Relaxed structures: amorphous Ge25Ga8Te67

A learned potential made each cell by melting and quenching, and DFT then relaxed it at 0 K.

A cell of the glass, with its volume free (8 Ga, 25 Ge and 67 Te atoms), relaxed in r2SCAN+rVV10:
100
Lattice="15.0071 0 0 0 15.0071 0 0 0 15.0071" pbc="T T T"
Te 10.196 10.301 0.057
Ge 4.275 1.835 0.195
Ge 9.579 7.443 0.282
Te 1.899 3.331 0.564
Te 13.141 10.12 0.604
Te 10.126 14.069 0.557
Te 6.314 14.737 0.884
Te 1.747 9.352 1.114
Te 14.975 14.032 1.304
Te 9.808 4.697 1.577
Te 14.3 5.918 1.588
Ge 7.364 1.951 1.742
Ge 2.446 13.221 1.753
Te 6.985 7.915 2.03
Ge 13.095 8.115 2.339
Ga 1.264 7.36 2.734
Ge 9.569 10.177 2.714
Te 3.662 0.331 2.828
Te 5.713 3.683 2.766
Ga 7.624 5.48 2.869
Te 7.458 12.147 2.891
Te 10.724 7.647 3.118
Te 2.531 11.132 3.278
Te 11.601 11.689 3.566
Te 9.05 1.383 3.702
Te 3.052 5.827 3.741
Ge 14.827 14.797 3.83
Te 1.51 1.749 3.981
Te 12.328 0.445 4.069
Te 13.165 4.25 4.056
Te 5.366 8.561 4.352
Te 14.581 8.539 4.534
Ge 7.426 14.286 4.718
Ge 6.901 10.7 5.076
Te 8.643 5.702 5.326
Te 0.33 12.781 5.376
Ge 13.635 6.282 5.693
Ge 12.581 2.366 5.846
Ge 8.11 2.907 5.852
Ge 10.59 11.51 5.925
Ga 6.407 6.771 6.15
Ga 2.765 6.485 6.225
Te 8.955 9.522 6.198
Te 5.397 12.208 6.539
Te 2.848 9.078 6.628
Te 9.355 13.745 6.581
Te 6.365 0.754 7.193
Te 14.757 1.809 7.227
Te 10.381 2.415 7.292
Te 0.589 5.387 7.276
Te 4.752 5.149 7.362
Te 11.907 7.211 7.42
Ge 14.548 14.207 7.447
Te 12.368 11.071 7.791
Te 3.271 14.648 8.037
Ge 7.185 13.311 8.31
Ge 12.168 4.711 8.732
Te 12.317 13.643 8.714
Te 6.382 7.569 8.765
Ge 0.048 7.565 8.892
Ga 3.964 8.702 8.954
Te 2.803 2.096 9.196
Te 1.194 13.224 9.18
Te 7.075 2.458 9.31
Te 7.208 10.276 9.714
Te 9.858 4.722 10.115
Te 10.798 8.817 10.139
Te 2.431 6.974 10.255
Te 4.535 10.76 10.469
Te 9.078 0.3 10.646
Te 12.904 1.795 10.567
Ga 4.879 1.92 10.735
Te 13.687 6.014 10.729
Te 13.648 9.99 11.276
Te 14.883 3.571 11.444
Ge 10.19 6.796 11.602
Te 10.174 12.771 11.626
Te 5.156 14.431 11.676
Ge 10.682 2.222 12.11
Ge 8.736 9.873 12.065
Te 1.193 10.935 12.181
Ge 2.187 8.567 12.367
Te 1.017 0.321 12.542
Te 5.162 3.411 12.849
Te 7.94 7.285 12.814
Ge 7.313 0.43 13.071
Ge 2.713 4.605 13.211
Te 4.588 8.399 13.285
Ga 13.496 8.557 13.45
Ge 3.389 0.003 13.618
Te 11.876 0.056 13.564
Ge 8.499 13.292 13.613
Te 11.76 6.543 13.75
Te 0.685 7.201 13.968
Te 7.291 11.051 14.27
Te 3.608 12.556 14.576
Te 8.605 3.003 14.724
Ga 0.243 1.433 14.76
Te 12.809 2.269 14.996
Te 4.055 6.235 14.968

A cell of the glass, with its volume free (8 Ga, 25 Ge and 67 Te atoms), relaxed in r2SCAN+rVV10:
100
Lattice="14.9435 0 0 0 14.9435 0 0 0 14.9435" pbc="T T T"
Te 9.049 0.963 0.247
Te 7.726 12.778 0.734
Te 6.489 6.767 0.789
Te 14.165 4.457 0.904
Te 5.993 10.512 1.009
Ge 11.578 4.195 1.314
Te 14.686 0.239 1.504
Te 0.985 11.062 1.678
Te 2.936 3.555 1.847
Te 10.988 1.727 2.188
Te 13.19 11.08 2.229
Te 6.576 1.495 2.435
Te 1.836 7.076 2.465
Ge 7.303 8.593 2.456
Te 3.886 14 2.748
Te 9.724 9.618 2.815
Ga 1.357 13.538 2.816
Te 7.684 3.967 2.888
Ge 14.075 6.456 2.966
Ge 0.509 2.794 3.136
Ge 8.664 12.041 3.078
Te 11.033 5.545 3.466
Ge 1.28 9.243 3.674
Te 10.459 13.606 4.1
Ge 9.872 3.171 4.309
Te 6.543 12.046 4.602
Te 6.701 7.772 4.832
Te 4.508 4.841 4.913
Te 12.847 1.703 5.005
Te 0.392 5.1 4.987
Te 0.107 13.084 5.043
Te 14.011 8.895 5.075
Te 3.29 9.988 5.102
Ga 3.975 0.022 5.152
Te 6.421 1.17 5.383
Te 1.983 1.738 5.619
Ge 6.887 3.881 5.709
Ge 7.341 10.01 6.007
Ge 13.474 3.835 6.354
Ga 2.069 11.955 6.361
Ga 10.12 12.978 6.612
Ge 14.631 0.453 6.931
Ge 3.565 3.495 6.896
Te 11.797 5.829 6.858
Te 9.842 10.282 6.954
Te 2.889 7.47 7.094
Ge 0.494 8.573 7.29
Te 4.03 13.418 7.258
Te 12.305 13.563 7.942
Te 5.519 2.263 8.066
Te 9.837 2.149 8.171
Te 5.949 9.889 8.176
Te 8.04 13.599 8.179
Te 0.679 10.929 8.369
Te 14.195 2.76 8.618
Te 2.239 5.053 8.56
Ga 10.414 4.682 8.765
Te 8.07 5.845 8.991
Te 14 7.163 8.984
Ge 8.176 11.041 9.06
Te 1.442 14.156 9.251
Ge 11.958 0.893 9.482
Te 11.004 8.666 10.127
Ge 9.851 14.338 10.174
Te 2.867 1.204 10.498
Ge 12.531 10.933 10.617
Te 8.236 2.746 10.8
Te 4.54 4.588 10.832
Te 3.518 11.112 10.805
Te 11.887 4.804 10.945
Te 0.698 8.543 10.975
Te 5.672 12.834 11.245
Te 14.182 13.704 11.151
Ge 9.147 10.045 11.415
Ge 8.162 6.392 11.567
Ge 3.622 7.722 11.599
Te 6.453 8.456 11.645
Te 0.35 4.419 11.775
Te 7.921 0.206 11.916
Te 10.505 12.34 11.855
Te 14.434 1.226 12.314
Ga 4.02 14.571 12.314
Ga 10.451 3.238 12.474
Ge 10.562 6.924 12.571
Ge 2.756 4.098 12.76
Te 6.657 4.468 12.835
Ge 0.482 6.762 12.908
Te 13.746 10.242 13.121
Te 3.249 9.841 13.243
Te 11.427 1.086 13.534
Te 2.209 13.276 13.726
Te 5.222 1.225 14.009
Te 2.874 6.448 14.031
Te 9.63 9.263 14.084
Ga 7.08 8.768 14.178
Ge 1.162 0.571 14.31
Te 13.476 7.596 14.448
Ge 2.931 2.311 14.547
Te 9.726 4.856 14.472
Te 12.297 12.037 14.782

A cell of the glass, with its volume free (8 Ga, 25 Ge and 67 Te atoms), relaxed in r2SCAN+rVV10:
100
Lattice="14.994 0 0 0 14.994 0 0 0 14.994" pbc="T T T"
Te 2.002 1.603 0.068
Ge 2.669 4.117 0.051
Ge 0.534 9.012 0.115
Ge 13.54 4.439 0.215
Ge 8.414 12.657 0.443
Te 14.961 11.602 0.593
Ge 6.359 4.403 0.672
Ge 4.132 10.243 0.666
Te 12.231 6.601 0.904
Te 9.574 14.775 1.416
Te 13.505 14.877 1.436
Te 11.983 10.74 1.629
Te 6.242 2.054 2.227
Te 8.695 7.306 2.343
Te 2.889 13.554 2.27
Te 0.08 7.79 2.37
Te 10.362 2.895 2.493
Te 14.632 3.77 2.493
Te 3.096 4.984 2.486
Te 5.928 6.246 2.485
Te 8.292 11.082 2.493
Ge 5.488 12.303 2.533
Ga 10.652 5.562 2.727
Ge 1.151 11.665 2.997
Ga 12.59 12.947 2.994
Ge 13.033 1.835 3.055
Te 2.339 9.306 3.202
Ga 3.934 2.706 3.635
Te 12.11 8.973 3.809
Te 10.599 14.195 4.153
Te 6.174 14.352 4.15
Te 2 1.027 4.293
Ga 8.337 12.862 4.516
Ga 8.332 8.21 4.815
Te 14.444 12.378 4.757
Te 5.949 9.338 4.853
Te 11.684 5.086 5.06
Te 10.188 9.94 5.504
Te 13.351 1.594 5.681
Te 8.152 2.17 5.769
Te 4.457 3.723 6.006
Ge 2.873 8.404 6.106
Ge 0.83 2.469 6.188
Ge 9.429 4.411 6.243
Te 1.839 4.933 6.223
Te 7.632 6.252 6.366
Te 0.11 8.817 6.499
Te 3.362 11.074 6.645
Te 8.242 12.479 7.131
Ge 14.484 6.328 7.416
Ge 5.767 9.93 7.497
Te 10.968 12.711 7.639
Te 11.856 7.016 7.697
Te 4.309 14.678 7.744
Te 14.864 12.83 8.248
Te 11.335 0.296 8.443
Ga 7.831 2.47 8.381
Ge 3.631 2.153 8.744
Te 10.14 3.848 8.734
Te 4.009 7.905 8.727
Ga 0.132 10.229 8.744
Te 0.666 1.761 8.781
Te 5.962 4.176 9.132
Te 8.557 8.082 9.067
Ge 2.682 10.135 9.073
Te 7.545 0.394 9.937
Te 0.175 6.834 10.004
Te 12.634 10.067 9.972
Ge 3.372 13.83 9.988
Ge 12.647 7.389 10.105
Ga 9.148 5.813 10.267
Ge 0.964 13.386 10.501
Te 4.341 11.488 10.737
Te 10.127 0.428 10.935
Te 0.849 3.743 11.178
Te 8.327 11.936 11.202
Ge 8.293 9.315 11.363
Te 4.042 0.89 11.467
Te 7.399 4.339 11.545
Te 11.183 6.22 11.907
Te 1.203 11.193 11.982
Te 14.669 14.92 12.142
Te 6.014 8.346 12.161
Ge 13.554 10.936 12.315
Ge 1.678 1.577 12.45
Te 10.066 9.033 13.308
Te 13.703 8.542 13.364
Ge 9.613 11.607 13.44
Te 4.719 4.633 13.538
Te 12.016 12.768 13.528
Te 12.264 2.734 13.662
Te 0.636 5.36 13.801
Te 8.421 1.018 13.883
Te 2.857 8.446 14.183
Te 8.644 5.19 14.463
Te 6.482 9.556 14.616
Te 2.588 12.585 14.59
Ge 5.661 1.164 14.676
Ge 9.938 2.947 14.858
Te 5.863 13.424 14.934

A cell of the glass, with its volume free (8 Ga, 25 Ge and 67 Te atoms), relaxed in r2SCAN+rVV10:
100
Lattice="15.017 0 0 0 15.017 0 0 0 15.017" pbc="T T T"
Te 9.852 3.096 0.228
Ge 0.498 3.413 0.219
Te 6.814 7.072 0.35
Ge 1.896 9.078 0.523
Te 13.382 1.834 0.69
Te 10.808 6.594 0.751
Te 12.517 12.792 0.996
Te 4.084 10.365 1.057
Te 2.704 2.664 1.42
Te 0.048 5.794 1.365
Ge 10.07 9.017 1.407
Te 6.227 1.725 1.795
Ga 1.998 0.282 2.258
Te 7.792 12.704 2.323
Te 7.696 8.829 2.465
Te 0.507 8.793 2.729
Te 7.483 3.992 2.842
Te 4.001 6.682 2.858
Te 11.686 10.142 3.098
Te 0.206 12.034 3.112
Ge 7.802 0.132 3.17
Te 3.972 13.927 3.215
Te 10.214 1.147 3.298
Te 9.965 6.461 3.459
Te 14.757 14.793 3.462
Ge 1.754 4.737 3.743
Te 12.433 5.188 4.08
Ge 5.446 4.968 4.159
Ga 2.451 8.201 4.43
Ge 2.307 12.451 4.597
Te 14.813 2.821 4.676
Te 10.92 14.199 5.062
Te 3.753 3.25 5.332
Te 7.999 10.879 5.261
Ga 10.482 10.024 5.455
Te 3.545 10.297 5.526
Te 6.789 0.058 5.611
Te 1.33 6.473 6.106
Te 6.826 5.763 6.3
Ge 12.059 2.812 6.425
Ge 12.4 6.454 6.386
Te 14.217 8.405 6.351
Te 10.087 7.637 6.548
Ge 0.505 1.22 6.654
Te 12.372 11.382 6.696
Te 1.619 13.814 6.809
Ge 9.107 14.919 6.817
Ge 5.117 7.843 7.123
Te 9.427 2.477 7.381
Ge 4.936 4.264 7.465
Te 5.106 12.994 7.529
Ge 7.362 11.615 7.643
Te 13.221 0.729 7.928
Te 1.652 2.916 8.362
Te 12.535 4.723 8.351
Te 5.751 2.064 8.623
Ga 13.021 9.731 8.563
Te 7.029 9.163 8.713
Te 9.125 13.256 8.817
Te 4.18 6.15 9.12
Te 1.876 8.62 9.281
Te 3.565 11.571 9.411
Ge 3.332 1.08 9.5
Te 8.093 5.545 9.89
Ge 14.275 2.274 9.977
Ge 9.859 3.427 9.975
Te 11.396 8.521 10.11
Te 14.979 10.494 10.235
Te 0.293 6.556 10.267
Ga 5.445 10.158 10.61
Te 0.452 14.702 10.655
Ge 5.96 3.804 10.947
Ga 13.704 8.337 11.368
Te 11.805 1.311 11.542
Te 7.307 11.777 11.466
Te 7.959 2.038 11.569
Te 12.291 12.151 11.556
Te 3.393 2.295 12.024
Te 4.458 13.305 11.977
Te 4.229 8.513 12.206
Ge 13.379 14.381 12.223
Te 9.478 6.022 12.26
Ge 2.421 14.893 12.479
Te 0.514 3.731 12.618
Te 13.05 5.062 12.852
Ge 8.296 3.945 13.38
Te 9.39 14.291 13.56
Ga 11.946 2.88 13.674
Te 5.865 4.58 13.838
Te 9.72 9.97 13.928
Ge 7.261 10.978 13.922
Ga 11.02 12.311 13.896
Te 13.437 8.696 13.953
Te 0.373 10.589 14.066
Te 5.485 14.892 14.177
Ge 5.611 9.147 14.316
Te 1.955 6.679 14.456
Ge 13.935 14.468 14.641
Te 1.499 13.998 14.844
Ge 7.413 13.273 14.867

A cell of the glass, with its volume free (8 Ga, 25 Ge and 67 Te atoms), relaxed in r2SCAN+rVV10:
100
Lattice="14.9581 0 0 0 14.9581 0 0 0 14.9581" pbc="T T T"
Te 8.312 0.923 0.076
Ge 2.168 1.397 0.278
Te 4.325 14.847 0.55
Te 6.26 7.273 0.637
Te 7.77 13.247 0.634
Ge 2.609 6.796 0.822
Ge 11.723 3.979 0.972
Ge 6.012 2.042 1.076
Te 12.082 14.016 1.114
Te 14.401 10.41 1.225
Te 4.276 4.751 1.291
Ge 9.001 6.968 1.538
Te 0.335 6.09 1.798
Te 9.043 4.116 1.937
Te 3.349 9.104 1.871
Ga 10.007 12.659 2.016
Te 9.904 10.07 2.488
Ge 13.603 12.468 2.611
Te 12.393 1.821 2.84
Te 1.954 2.598 2.827
Ge 1.382 10.443 3.141
Te 0.988 13.617 3.087
Te 12.049 6.282 3.221
Ga 6.933 13.79 3.193
Te 5.152 11.888 3.335
Ge 3.723 0.315 3.353
Ge 14.879 1.05 3.688
Te 6.299 1.317 3.719
Ge 12.898 9.334 3.861
Ga 1.414 6.62 4.149
Ge 9.755 5.324 4.224
Te 3.918 7.43 4.504
Te 9.234 13.463 4.455
Te 13.315 3.959 4.679
Te 7.441 6.491 4.664
Ge 8.865 10.855 4.808
Te 12.758 11.876 4.981
Te 0.367 8.849 5.148
Te 6.36 10.322 5.257
Te 11.243 8.046 5.748
Te 1.5 4.516 5.758
Ge 0.818 13.584 6.062
Te 13.877 1.377 6.187
Te 2.772 0.594 6.261
Te 10.11 3.724 6.329
Te 2.697 11.634 6.656
Te 3.798 5.709 6.812
Te 6.287 13.499 6.954
Te 9.978 10.29 7.134
Te 5.795 2.862 7.222
Te 7.51 6.829 7.419
Te 13.272 6.973 7.444
Te 9.601 0.429 7.603
Ga 7.911 4.257 7.797
Ge 0.979 1.821 8.029
Ge 3.854 13.74 8.046
Ge 7.001 0.742 8.078
Ga 11.772 4.939 8.122
Ge 9.19 12.781 8.462
Te 12.947 2.803 9.06
Te 14.514 10.308 9.286
Ge 2.081 11.512 9.322
Te 0.219 14.413 9.334
Te 3.276 8.944 9.609
Te 11.617 12.761 9.574
Ga 10.663 1.632 9.709
Te 0.198 5.977 9.939
Te 8.809 3.476 10.216
Te 11.384 8.804 10.175
Te 4.621 4.895 10.527
Te 10.623 5.864 10.458
Te 5.963 11.237 10.498
Te 8.575 9.651 10.601
Te 6.645 0.532 10.708
Ge 0.958 8.432 10.707
Te 2.083 2.52 11.033
Te 6.477 6.958 10.964
Te 8.049 13.081 11.053
Te 11.095 14.726 11.494
Ge 1.586 0.019 11.579
Ge 13.164 5.71 11.684
Te 14.265 11.464 11.809
Te 3.736 13.413 11.794
Ge 5.002 2.809 12.136
Ge 4.665 9.504 12.417
Ga 12.384 9.703 12.44
Te 13.694 3.405 12.871
Te 2.879 7.119 13.214
Ge 0.931 9.201 13.18
Ga 8.889 9.53 13.237
Ge 7.288 6.173 13.33
Te 7.2 3.661 13.535
Te 11.132 2.753 13.591
Te 13.478 7.541 13.575
Te 2.963 11.404 13.585
Te 2.85 3.576 13.803
Te 9.746 7.006 13.813
Te 10.807 11.111 13.932
Te 0.298 0.025 13.951
Te 6.668 9.934 14.604

A cell of the glass, with its volume free (8 Ga, 25 Ge and 67 Te atoms), relaxed in r2SCAN+rVV10:
100
Lattice="15.0139 0 0 0 15.0139 0 0 0 15.0139" pbc="T T T"
Te 7.796 14.619 0.056
Te 0.388 14.624 0.233
Ge 14.349 4.77 0.265
Te 12.609 12.036 0.262
Ge 2.968 0.636 0.42
Ge 14.894 10.397 0.353
Te 11.298 9.548 0.523
Ge 7.516 11.031 0.491
Ge 2.795 5.342 0.552
Ge 10.74 4.925 0.954
Te 1.974 2.979 1.452
Ge 0.798 12.365 1.536
Te 6.102 1.086 1.759
Te 6.572 9.083 1.887
Ge 8.326 2.458 2.146
Te 3.324 12.061 2.087
Te 8.564 12.735 2.109
Te 10.499 0.949 2.214
Te 12.389 3.089 2.163
Te 9.79 6.998 2.238
Te 2.908 8.987 2.464
Ge 0.233 9.329 2.69
Te 14.93 0.907 2.796
Te 14.124 6.897 2.893
Te 2.744 6.183 3.142
Te 5.487 5.606 3.496
Te 14.761 13.186 3.825
Ge 11.774 7.331 3.97
Te 4.377 2.652 4.233
Te 8.407 3.974 4.28
Ge 8.145 10.342 4.633
Ge 2.32 12.349 4.61
Te 3.743 14.898 4.765
Ga 12.779 3.614 4.915
Te 11.322 9.739 4.892
Te 0.276 10.457 5.084
Te 5.399 11.172 5.234
Te 0.301 3.738 5.451
Te 7.775 0.324 5.643
Ge 6.561 2.68 5.684
Te 11.648 1.403 5.805
Te 7.964 7.859 5.918
Te 11.534 5.69 5.977
Ga 5.629 6.51 6.038
Ge 6.587 13.171 6.542
Te 3.539 8.029 6.58
Te 14.111 14.669 6.768
Te 8.879 11.846 6.93
Ga 0.297 1.928 7.331
Ge 3.238 14.592 7.321
Ga 12.113 9.359 7.395
Te 6.211 4.486 7.647
Te 1.224 12.914 7.586
Te 14.414 8.169 7.701
Ge 4.215 10.581 7.664
Ga 8.129 9.479 8.02
Ge 14.03 5.367 8.156
Ge 11.465 2.072 8.319
Te 12.301 11.762 8.519
Te 2.61 1.709 8.628
Te 9.992 4.214 8.563
Te 5.169 13.434 8.712
Te 1.74 5.058 8.793
Ga 3.301 7.138 9.045
Te 10.075 0.111 9.214
Te 10.275 8.355 9.209
Te 13.788 2.544 9.466
Te 6.073 9.757 9.531
Ge 0.029 10.142 9.572
Te 6.146 1.983 9.932
Te 5.64 6.669 10.251
Ge 11.28 10.466 10.525
Te 1.665 12.872 10.555
Te 13.362 6.252 10.739
Te 1.984 8.589 10.835
Ge 1.083 0.524 11.005
Te 9.506 3.901 11.276
Ge 0.972 6.02 11.331
Ga 9.658 1.233 11.509
Te 13.17 14.271 11.48
Te 5.392 4.085 11.594
Te 13.421 9.7 11.866
Te 7.195 0.414 11.986
Ge 12.493 3.93 11.982
Te 9.577 11.734 12.038
Te 2.347 3.638 12.376
Te 3.343 0.98 12.785
Ga 13.813 12.162 12.871
Te 8.269 7.712 13.216
Te 11.502 0.552 13.295
Te 1.409 12.164 13.339
Te 14.761 2.869 13.356
Te 4.373 9.778 13.433
Te 5.814 12.204 13.919
Te 12.138 5.914 14.005
Ge 9.214 10.014 14.003
Te 0.925 6.831 14.519
Ge 6.012 8.115 14.516
Te 5.215 5.652 14.622
Te 8.681 3.769 14.922
